Relaxed surfaces of Nb13Hf5C12Sn8 (P2/m)

Miller indices refer to the conventional cell with roughly a = 5.6 Å, b = 3.2 Å, c = 31.4 Å, beta = 93.4°. A slab's termination, or an adsorbate's site, needn't be the most stable one. Unless it was free, the lattice is the bulk crystal's, which may come from another functional.

A (001) slab (12 C, 5 Hf, 13 Nb and 8 Sn atoms), relaxed in r2SCAN:
38
Lattice="3.2239 0 0 0 5.5836 0 0 0 44.1905" pbc="T T F"
Sn 1.612 2.786 7.325
Sn 0 5.579 7.324
Nb 1.612 0.924 9.834
Nb 0 3.716 9.834
C 0 1.857 10.968
C 1.612 4.649 10.968
Hf 1.612 2.787 12.374
Hf 0 5.579 12.374
C 1.612 0.927 13.745
C 0 3.719 13.749
Nb 0 1.858 14.918
Nb 1.612 4.655 14.918
Sn 0 0 17.247
Sn 1.612 2.789 17.25
Nb 0 1.851 19.6
Nb 1.612 4.665 19.586
C 0 3.734 20.744
C 1.612 0.919 20.758
Nb 0 0 22.095
Hf 1.612 2.792 22.095
C 0 1.85 23.447
C 1.612 4.665 23.433
Nb 1.612 0.919 24.604
Nb 0 3.732 24.591
Sn 0 0 26.944
Sn 1.612 2.795 26.941
Nb 1.612 0.928 29.273
Nb 0 3.725 29.272
C 0 1.865 30.442
C 1.612 4.656 30.446
Hf 0 0.004 31.817
Hf 1.612 2.796 31.816
C 1.612 0.935 33.223
C 0 3.726 33.222
Nb 0 1.868 34.356
Nb 1.612 4.66 34.357
Sn 0 0.005 36.867
Sn 1.612 2.798 36.865

A (110) slab (48 C, 20 Hf, 52 Nb and 32 Sn atoms), relaxed in r2SCAN with the first 80 atoms held:
152
Lattice="6.4475 0 0 -1.6136 31.7827 0 0 0 29.238" pbc="T T F"
Nb 1.609 12.272 11.722
Nb 4.833 12.272 11.722
Nb 1.612 19.429 11.934
Nb 4.836 19.428 11.934
C 1.61 23.384 12.049
C 4.835 23.38 12.049
C 4.824 30.391 12.249
C 1.62 30.378 12.26
Nb 3.233 2.439 12.372
Nb -0.011 2.454 12.361
Nb -0.002 7.114 12.503
Nb 3.227 7.113 12.506
C -0.001 11.048 12.618
C 3.222 11.048 12.618
Sn 0 17.112 12.797
Sn 3.223 17.112 12.797
Hf -0.001 21.968 12.939
Hf 3.223 21.967 12.939
Sn -0.002 26.862 13.082
Sn 3.224 26.859 13.083
Hf -0.002 31.701 13.224
Nb 3.222 31.701 13.224
Sn 1.612 4.757 13.366
Sn 4.834 4.76 13.365
Hf 1.611 9.651 13.509
Hf 4.834 9.652 13.509
Sn 1.61 14.507 13.65
Sn 4.834 14.507 13.651
C 1.611 20.571 13.829
C 4.835 20.571 13.829
Nb 1.612 24.505 13.945
Nb 4.83 24.506 13.942
Nb 1.621 29.165 14.087
Nb 4.825 29.18 14.076
C -0.01 1.241 14.188
C 3.233 1.228 14.198
C 0 8.235 14.398
C 3.222 8.239 14.398
Nb -0.003 12.19 14.513
Nb 3.221 12.191 14.513
Nb 0 19.347 14.725
Nb 3.224 19.347 14.725
C -0.002 23.302 14.84
C 3.223 23.298 14.84
C 3.212 30.309 15.04
C 0.008 30.296 15.05
Nb 1.62 2.357 15.162
Nb 4.825 2.372 15.151
Nb 1.615 7.031 15.296
Nb 4.834 7.032 15.293
C 1.61 10.966 15.409
C 4.834 10.966 15.409
Sn 1.611 17.03 15.587
Sn 4.836 17.03 15.588
Hf 1.611 21.885 15.729
Hf 4.834 21.886 15.729
Sn 1.611 26.777 15.873
Sn 4.833 26.78 15.872
Nb 1.61 31.619 16.014
Hf 4.834 31.619 16.014
Sn 0 4.675 16.156
Sn 3.222 4.678 16.155
Hf -0.001 9.569 16.299
Hf 3.222 9.571 16.299
Sn -0.002 14.425 16.441
Sn 3.222 14.425 16.441
C -0.001 20.489 16.62
C 3.223 20.489 16.62
Nb 0 24.424 16.735
Nb 3.218 24.424 16.732
Nb 0.009 29.083 16.877
Nb 3.213 29.098 16.866
C 1.621 1.146 16.989
C 4.825 1.159 16.978
C 1.61 8.157 17.189
C 4.835 8.154 17.189
Nb 1.609 12.109 17.304
Nb 4.833 12.108 17.304
Nb 1.612 19.265 17.516
Nb 4.836 19.265 17.516
Sn -0.005 27.033 7.473
Sn 3.225 27.031 7.471
Nb 1.61 24.669 8.628
Nb 4.834 24.667 8.636
Nb 1.617 29.306 8.782
Nb 4.831 29.311 8.76
C 0 23.384 9.214
C 3.222 23.385 9.215
Nb 0.001 12.219 9.256
Nb 3.226 12.219 9.257
C 3.241 30.549 9.442
C -0.022 30.535 9.451
C 1.613 10.979 9.791
C 4.837 10.978 9.791
Hf 1.611 22.064 10.223
Hf 4.835 22.061 10.223
Sn 1.61 26.938 10.29
Sn 4.835 26.943 10.288
Hf 1.613 31.772 10.524
Sn -0.011 14.707 10.624
Sn 3.213 14.708 10.625
Nb 4.826 31.71 10.587
Hf 0 9.69 10.816
Hf 3.223 9.69 10.817
C 0 20.535 11.027
C 3.224 20.534 11.027
Nb -0.004 24.599 11.184
Nb 3.225 24.599 11.187
Nb 0.001 29.228 11.333
Nb 3.225 29.219 11.328
C 1.592 1.4 11.397
C 4.851 1.38 11.408
C 1.612 8.211 11.618
C 4.836 8.213 11.618
C 1.61 23.32 17.631
C 4.834 23.322 17.631
C 4.854 30.138 17.841
C 1.594 30.159 17.829
Nb -0.003 2.31 17.904
Nb 3.22 2.319 17.909
Nb 0.001 6.937 18.054
Nb 3.22 6.937 18.051
C -0.002 10.972 18.195
C 3.222 10.973 18.196
Hf -0.002 21.826 18.436
Hf 3.222 21.826 18.436
Sn -0.002 16.856 18.516
Sn 3.221 16.855 18.516
Hf 3.219 31.549 18.714
Nb 0.005 31.61 18.651
Sn 1.61 4.595 18.949
Sn 4.835 4.6 18.948
Hf 1.61 9.482 19.011
Hf 4.834 9.478 19.01
C 1.609 20.532 19.456
C 4.833 20.532 19.456
Sn 1.605 14.381 19.689
Sn 4.83 14.381 19.69
C 0.019 1.003 19.787
C 3.204 0.99 19.795
C -0.002 8.15 20.023
C 3.224 8.148 20.022
Nb -0.003 19.275 20.069
Nb 3.22 19.274 20.068
Nb 1.614 2.227 20.478
Nb 4.829 2.232 20.457
Nb 1.612 6.871 20.6
Nb 4.835 6.869 20.608
Sn 1.607 17.081 21.345
Sn 4.831 17.08 21.344
Sn 0.003 4.505 21.765
Sn 3.22 4.507 21.767

A (10-2) slab (24 C, 10 Hf, 26 Nb and 16 Sn atoms), relaxed in r2SCAN with the first 41 atoms held:
76
Lattice="3.2239 0 0 0 33.1034 0 0 0 29.5809" pbc="T T F"
Nb 1.612 27.299 11.716
C 0 18.26 11.989
C 0 5.396 12.1
Nb 1.612 16.849 12.544
Nb 1.612 4.005 12.664
Sn 0 14.389 12.794
C 1.612 30.99 12.798
Sn 0 1.509 12.903
Sn 1.612 24.534 12.859
C 0 28.149 12.935
Sn 1.612 11.652 12.965
Nb 0 22.036 13.101
Nb 0 9.192 13.214
C 1.612 20.642 13.656
C 1.612 7.782 13.769
Nb 0 31.839 14.017
Hf 0 19.05 14.16
Hf 1.612 29.18 14.219
Hf 0 6.207 14.278
Nb 0 26.521 14.421
C 1.612 17.475 14.668
C 1.612 4.615 14.781
Nb 0 16.065 15.223
Nb 0 3.221 15.337
Sn 1.612 13.605 15.473
Sn 0 23.748 15.535
C 0 30.212 15.503
Sn 1.612 0.723 15.579
Sn 0 10.868 15.643
C 1.612 27.37 15.64
Nb 1.612 21.252 15.774
Nb 1.612 8.408 15.894
C 0 19.861 16.338
C 0 6.997 16.449
Nb 1.612 31.062 16.722
Hf 1.612 18.266 16.84
Nb 0 28.395 16.898
Hf 1.612 5.421 16.957
Nb 1.612 25.729 17.074
C 0 16.69 17.348
C 0 3.827 17.459
Sn 1.612 26.157 7.469
Nb 0 23.582 7.999
C 1.612 22.202 8.244
Hf 0 20.677 8.891
C 1.612 19.028 9.299
Nb 0 28.043 9.302
Sn 1.612 15.238 9.902
Nb 0 17.763 9.915
Sn 0 12.303 10.015
Sn 0 25.346 10.173
C 1.612 29.051 10.271
Nb 1.612 22.843 10.465
Nb 1.612 9.892 10.741
C 0 8.526 11
C 0 21.416 10.989
Hf 1.612 19.869 11.54
Hf 1.612 6.987 11.67
Nb 0 29.863 11.671
Nb 1.612 15.329 17.685
Nb 1.612 2.421 17.971
C 1.612 29.395 18.119
C 0 26.49 18.255
Sn 0 32.966 18.379
Nb 0 7.52 18.534
Sn 1.612 10.043 18.534
Sn 0 12.964 18.467
C 1.612 6.264 19.159
Nb 0 30.293 19.336
Hf 1.612 27.627 19.466
Hf 0 4.603 19.563
C 1.612 3.092 20.2
Nb 0 1.719 20.439
C 0 28.546 20.852
Sn 1.612 32.433 21.472
Nb 1.612 29.637 21.674

A (10-2) slab (36 C, 15 Hf, 39 Nb and 24 Sn atoms), relaxed in r2SCAN with the first 41 atoms held:
114
Lattice="3.2239 0 0 0 33.1034 0 0 0 34.9394" pbc="T T F"
Nb 0 26.521 14.421
C 1.612 17.475 14.668
C 1.612 4.615 14.781
Nb 0 16.065 15.223
Nb 0 3.221 15.337
Sn 1.612 13.605 15.473
Sn 0 23.748 15.535
C 0 30.212 15.503
Sn 1.612 0.723 15.579
Sn 0 10.868 15.643
C 1.612 27.37 15.64
Nb 1.612 21.252 15.774
Nb 1.612 8.408 15.894
C 0 19.861 16.338
C 0 6.997 16.449
Nb 1.612 31.062 16.722
Hf 1.612 18.266 16.84
Nb 0 28.395 16.898
Hf 1.612 5.421 16.957
Nb 1.612 25.729 17.074
C 0 16.69 17.348
C 0 3.827 17.459
Nb 1.612 15.28 17.902
Nb 1.612 2.435 18.023
Sn 0 12.82 18.153
Sn 1.612 22.965 18.217
C 1.612 29.421 18.157
Sn 1.612 10.083 18.323
C 0 26.579 18.294
Sn 0 33.043 18.261
Nb 0 20.467 18.459
Nb 0 7.623 18.573
C 1.612 19.073 19.015
C 1.612 6.213 19.128
Nb 0 30.27 19.376
Hf 0 17.481 19.519
Hf 0 4.638 19.636
Hf 1.612 27.611 19.577
Nb 0 24.952 19.779
C 1.612 15.905 20.027
C 1.612 3.045 20.14
Sn 1.612 26.143 7.51
Nb 0 23.58 8.035
C 1.612 22.206 8.271
Hf 0 20.683 8.92
C 1.612 19.046 9.326
Nb 0 28.008 9.351
Sn 1.612 15.281 9.771
Nb 0 17.764 9.913
Sn 0 12.289 9.961
Sn 0 25.331 10.205
C 1.612 29.014 10.312
Nb 1.612 22.834 10.507
Nb 1.612 9.886 10.772
C 0 8.513 11.032
C 0 21.409 11.018
Hf 1.612 19.859 11.56
Hf 1.612 6.993 11.687
Nb 0 29.821 11.692
Nb 1.612 27.251 11.785
C 0 18.263 11.988
C 0 5.353 12.115
Nb 1.612 16.826 12.55
Sn 0 14.408 12.567
Sn 0 1.536 12.682
Nb 1.612 4.066 12.711
C 1.612 30.995 12.799
Sn 1.612 11.739 12.889
Sn 1.612 24.532 12.872
C 0 28.17 12.988
Nb 0 22.042 13.129
Nb 0 9.182 13.266
C 1.612 20.63 13.689
C 1.612 7.759 13.777
Nb 0 31.83 13.928
Hf 0 19.034 14.173
Hf 0 6.216 14.328
Hf 1.612 29.176 14.293
Nb 0 14.49 20.536
Nb 0 1.635 20.681
C 0 28.661 20.833
Sn 1.612 11.943 20.907
C 1.612 25.822 21.01
Sn 1.612 32.254 20.985
Nb 1.612 19.587 21.109
Nb 1.612 6.867 21.238
Sn 0 9.282 21.224
Sn 0 22.059 21.26
C 0 18.293 21.709
C 0 5.433 21.805
Nb 1.612 29.54 22.049
Hf 1.612 16.667 22.129
Hf 1.612 3.835 22.247
Nb 0 26.911 22.196
Nb 1.612 24.257 22.423
C 0 2.293 22.791
C 0 15.144 22.78
Nb 1.612 13.778 23.038
Nb 1.612 0.876 23.308
C 1.612 27.883 23.454
C 0 25.018 23.606
Sn 0 31.424 23.741
Sn 0 11.388 23.845
Nb 0 5.956 23.874
Sn 1.612 8.434 24.02
C 1.612 4.686 24.47
Nb 0 28.779 24.673
Hf 1.612 26.135 24.812
Hf 0 3.053 24.885
C 1.612 1.55 25.539
Nb 0 0.185 25.778
C 0 27.046 26.205
Sn 1.612 30.917 26.836
Nb 1.612 28.126 27.03

A (10-1) slab (24 C, 10 Hf, 26 Nb and 16 Sn atoms), relaxed in r2SCAN with the first 46 atoms held:
76
Lattice="3.2239 0 0 0 31.9862 0 0 0 29.9924" pbc="T T F"
C 0 22.829 11.713
C 1.612 0.572 11.905
Sn 1.612 16.516 11.908
Hf 0 9.023 11.969
Sn 0 13.847 12.535
Hf 1.612 21.341 12.475
C 0 29.78 12.516
C 1.612 7.537 12.733
Nb 0 1.613 12.964
Sn 1.612 26.204 13.046
Nb 1.612 11.463 13.194
C 0 19.872 13.24
Nb 0 6.256 13.514
Hf 1.612 31.012 13.609
Nb 0 23.781 13.703
C 0 10.166 13.977
Nb 1.612 18.574 14.023
Sn 1.612 3.834 14.171
Nb 0 28.425 14.253
C 1.612 22.501 14.484
C 0 0.258 14.701
Hf 1.612 8.697 14.742
Sn 0 16.191 14.682
Hf 0 21.015 15.248
Sn 1.612 13.522 15.309
C 1.612 29.466 15.312
C 0 7.209 15.504
Nb 1.612 1.3 15.761
Sn 0 25.877 15.816
Nb 0 11.138 15.967
C 1.612 19.547 16.013
Nb 1.612 5.932 16.293
Nb 0 30.687 16.381
Nb 1.612 23.457 16.47
C 1.612 9.841 16.75
Nb 0 18.25 16.796
Sn 0 3.512 16.947
Nb 1.612 28.088 17.001
C 0 22.179 17.259
Hf 0 8.373 17.515
Sn 1.612 15.867 17.454
C 1.612 31.909 17.451
Hf 1.612 20.691 18.021
Sn 0 13.197 18.081
C 0 29.131 18.061
C 1.612 6.888 18.279
Sn 1.612 26.882 7.464
Nb 0 24.427 8.405
C 1.612 23.104 8.879
Nb 0 29.035 8.967
Sn 1.612 14.071 9.622
Hf 0 21.711 9.766
C 1.612 30.189 9.756
Sn 0 26.531 10.26
C 1.612 20.133 10.453
Nb 0 11.736 10.641
Nb 1.612 24.123 10.958
Nb 0 31.236 10.985
C 1.612 10.417 11.103
Nb 0 18.993 11.285
Nb 1.612 28.69 11.487
Nb 0 1.007 18.466
Nb 1.612 10.723 18.703
C 0 19.297 18.887
Nb 0 5.597 19.029
Hf 1.612 30.409 19.075
Nb 1.612 17.978 19.349
C 0 9.585 19.536
Sn 1.612 3.195 19.712
Hf 1.612 8.009 20.224
C 0 31.559 20.284
Sn 0 15.643 20.367
Nb 1.612 0.745 21.049
C 0 6.617 21.11
Nb 1.612 5.292 21.579
Sn 0 2.865 22.535

A (100) slab (24 C, 10 Hf, 26 Nb and 16 Sn atoms), relaxed in r2SCAN with the first 34 atoms held:
76
Lattice="3.2239 0 0 0 31.8237 0 0 0 28.5123" pbc="T T F"
Nb 0 2.599 11.777
Sn 1.612 14.734 12.011
C 0 30.584 12.001
Hf 1.612 9.884 12.294
C 0 23.599 12.422
Sn 1.612 4.996 12.579
Nb 0 19.649 12.651
Hf 1.612 0.163 12.863
Nb 0 12.502 13.074
Sn 1.612 27.154 13.146
C 0 8.552 13.303
Hf 1.612 22.266 13.432
C 0 1.567 13.724
Sn 1.612 17.417 13.715
Nb 0 29.552 13.948
C 1.612 11.361 14.072
Nb 0 24.884 14.216
Nb 1.612 7.431 14.303
C 0 20.953 14.441
Nb 1.612 2.778 14.586
Sn 0 14.897 14.797
C 1.612 30.761 14.81
Hf 0 10.049 15.081
C 1.612 23.759 15.208
Sn 0 5.162 15.368
Nb 1.612 19.812 15.438
Nb 0 0.327 15.65
Nb 1.612 12.665 15.861
Sn 0 27.315 15.931
C 1.612 8.719 16.091
Hf 0 22.429 16.219
C 1.612 1.716 16.49
Sn 0 17.58 16.502
Nb 1.612 29.699 16.713
Sn 1.612 26.845 7.545
Nb 0 12.071 7.858
C 1.612 10.878 8.479
Nb 0 29.246 8.646
Nb 0 24.58 8.906
Sn 0 14.64 8.974
C 1.612 30.528 9.218
Hf 0 9.683 9.615
C 1.612 23.359 9.6
Nb 0 31.771 10.239
Nb 1.612 12.323 10.319
Sn 0 26.991 10.349
C 1.612 8.3 10.56
Sn 0 17.219 10.631
Hf 0 22.121 10.725
C 1.612 1.455 10.903
Nb 1.612 29.342 11.175
C 0 11.167 11.304
Nb 1.612 24.738 11.455
Nb 0 7.314 11.574
C 1.612 20.707 11.665
C 0 11.61 16.847
Nb 1.612 25 16.939
Nb 0 7.582 17.053
C 1.612 21.145 17.209
Nb 0 2.947 17.305
C 0 30.827 17.579
Hf 1.612 10.197 17.788
Sn 1.612 15.094 17.879
C 0 24.013 17.953
Sn 1.612 5.33 18.143
Nb 0 19.99 18.194
Hf 1.612 0.499 18.349
C 0 8.96 18.911
Hf 1.612 22.63 18.897
C 0 1.836 19.333
Sn 1.612 17.672 19.538
Nb 1.612 7.737 19.601
Nb 1.612 3.135 19.88
C 0 21.436 20.034
Nb 1.612 20.242 20.654
Sn 0 5.499 20.969

A (20-1) slab (48 C, 20 Hf, 52 Nb and 32 Sn atoms), relaxed in r2SCAN with the first 80 atoms held:
152
Lattice="3.2239 0 0 0 63.5653 0 0 0 29.24" pbc="T T F"
Nb 1.612 12.272 11.727
Nb 0 44.055 11.727
Nb 1.612 19.429 11.932
Nb 0 51.212 11.932
C 1.612 23.38 12.049
C 0 55.166 12.05
C 0 62.161 12.243
C 1.612 30.391 12.266
Nb 0 2.44 12.357
Nb 1.612 34.236 12.38
Nb 0 7.113 12.5
Nb 1.612 38.896 12.506
C 0 11.048 12.62
C 1.612 42.831 12.62
Sn 0 17.112 12.796
Sn 1.612 48.895 12.796
Hf 0 21.967 12.939
Hf 1.612 53.751 12.939
Sn 0 26.86 13.081
Sn 1.612 58.645 13.084
Nb 0 31.701 13.225
Hf 1.612 63.484 13.225
Sn 1.612 4.758 13.366
Sn 0 36.543 13.368
Hf 1.612 9.652 13.51
Hf 0 41.435 13.51
Sn 1.612 14.507 13.654
Sn 0 46.29 13.653
C 1.612 20.571 13.829
C 0 52.354 13.829
Nb 1.612 24.506 13.943
Nb 0 56.289 13.95
Nb 1.612 29.166 14.069
Nb 0 60.962 14.092
C 0 1.241 14.206
C 1.612 33.011 14.183
C 0 8.236 14.399
C 1.612 40.022 14.4
Nb 0 12.19 14.517
Nb 1.612 43.974 14.517
Nb 0 19.347 14.723
Nb 1.612 51.13 14.723
C 0 23.302 14.841
C 1.612 55.081 14.84
C 0 30.297 15.034
Nb 0 34.141 15.148
C 1.612 62.092 15.057
Nb 1.612 2.372 15.171
Nb 1.612 7.032 15.297
Nb 0 38.814 15.29
C 1.612 10.966 15.411
C 0 42.749 15.411
Sn 1.612 17.031 15.586
Sn 0 48.813 15.587
Hf 1.612 21.886 15.73
Hf 0 53.668 15.73
Sn 1.612 26.78 15.874
Sn 0 58.561 15.872
Hf 1.612 31.619 16.015
Nb 0 63.402 16.015
Sn 0 4.678 16.159
Sn 1.612 36.459 16.156
Hf 0 9.571 16.301
Hf 1.612 41.353 16.301
Sn 0 14.426 16.444
Sn 1.612 46.208 16.444
C 0 20.49 16.62
C 1.612 52.273 16.62
Nb 0 24.425 16.74
Nb 1.612 56.207 16.734
Nb 0 29.098 16.883
Nb 1.612 60.867 16.86
C 1.612 1.147 16.974
C 0 32.942 16.997
C 1.612 8.158 17.191
C 0 39.937 17.19
Nb 1.612 12.109 17.308
Nb 0 43.892 17.308
Nb 1.612 19.265 17.513
Nb 0 51.049 17.513
Sn 0 27.015 7.472
Sn 1.612 58.827 7.476
Sn 0 46.241 7.895
Nb 1.612 24.666 8.635
Nb 0 56.451 8.631
Nb 1.612 29.274 8.764
Nb 0 61.121 8.783
C 0 23.382 9.216
Nb 1.612 44.046 9.173
C 1.612 55.174 9.216
Nb 0 12.222 9.259
C 0 30.52 9.424
C 1.612 62.349 9.466
Sn 0 48.94 9.552
C 1.612 10.982 9.794
C 0 42.789 9.785
Hf 1.612 22.061 10.223
Hf 0 53.842 10.228
Sn 1.612 26.935 10.3
Sn 0 58.726 10.282
Hf 1.612 31.766 10.521
Sn 0 14.708 10.629
Nb 0 63.497 10.592
Sn 1.612 46.464 10.724
Hf 0 9.692 10.818
Hf 1.612 41.494 10.804
C 0 20.533 11.026
C 1.612 52.349 11.042
Nb 0 24.595 11.188
Nb 1.612 56.386 11.185
Nb 0 29.236 11.346
Nb 1.612 60.996 11.312
C 1.612 1.377 11.386
C 0 33.188 11.42
C 1.612 8.213 11.616
C 0 39.999 11.608
C 1.612 23.321 17.635
C 0 55.108 17.621
C 0 61.915 17.82
Nb 0 2.302 17.894
C 1.612 30.162 17.853
Nb 1.612 34.107 17.928
Nb 0 6.941 18.051
Nb 1.612 38.719 18.056
C 0 10.973 18.198
C 1.612 42.784 18.214
Hf 0 21.825 18.437
Hf 1.612 53.631 18.422
Sn 0 16.855 18.514
Nb 0 31.606 18.648
Sn 1.612 48.614 18.612
Hf 1.612 63.337 18.719
Sn 1.612 4.603 18.939
Hf 1.612 9.482 19.012
Sn 0 36.377 18.959
Hf 0 41.255 19.016
C 0 52.341 19.446
C 1.612 20.53 19.455
Sn 1.612 14.379 19.687
C 0 1.019 19.817
C 1.612 32.754 19.774
C 0 8.152 20.024
C 1.612 39.932 20.025
Nb 1.612 51.101 19.981
Nb 0 19.272 20.066
Nb 1.612 2.264 20.476
Nb 0 33.982 20.457
Nb 1.612 6.872 20.603
Nb 0 38.652 20.611
Sn 1.612 17.077 21.344
Sn 0 4.524 21.768
Sn 1.612 36.276 21.765
